Relaxed crystal structures

TiNbSi (P-62m), relaxed in r2SCAN:
{"group": "P-62m", "cell": {"a": 7.009, "c": 3.437}, "sites": [["Ti", "3g", 0.6071, 0, 0.5], ["Nb", "3f", 0.2647, 0, 0], ["Si", "2c", "1/3", "2/3", 0], ["Si", "1b", 0, 0, 0.5]]}

TiNbSi (Pnma), relaxed in r2SCAN:
{"group": "Pnma", "cell": {"a": 6.664, "b": 3.471, "c": 8.205}, "sites": [["Nb", "4c", 0.0475, 0.25, 0.6738], ["Ti", "4c", 0.1352, 0.25, 0.0683], ["Si", "4c", 0.2487, 0.25, 0.3662]]}

ZrNbSi (P-62m), relaxed in r2SCAN:
{"group": "P-62m", "cell": {"a": 7.096, "c": 3.731}, "sites": [["Zr", "3g", 0.5959, 0, 0.5], ["Nb", "3f", 0.253, 0, 0], ["Si", "2c", "1/3", "2/3", 0], ["Si", "1b", 0, 0, 0.5]]}

TiNbSi (P4/nmm), relaxed in r2SCAN:
{"group": "P4/nmm", "origin": 2, "cell": {"a": 3.611, "c": 7.248}, "sites": [["Ti", "2a", 0.75, 0.25, 0], ["Nb", "2c", 0.25, 0.25, 0.6327], ["Si", "2c", 0.25, 0.25, 0.2655]]}

TiNbSi (P-62m), relaxed in PBE:
{"group": "P-62m", "cell": {"a": 6.825, "c": 3.563}, "sites": [["Nb", "3g", 0.5863, 0, 0.5], ["Ti", "3f", 0.2536, 0, 0], ["Si", "2c", "1/3", "2/3", 0], ["Si", "1b", 0, 0, 0.5]]}
